Relaxed crystal structures

CuAlTe2 (I-42d), relaxed in HSEsol:
{"group": "I-42d", "cell": {"a": 6.006, "c": 11.887}, "sites": [["Cu", "4a", 0, 0, 0], ["Al", "4b", 0, 0, 0.5], ["Te", "8d", 0.2433, 0.25, 0.125]]}
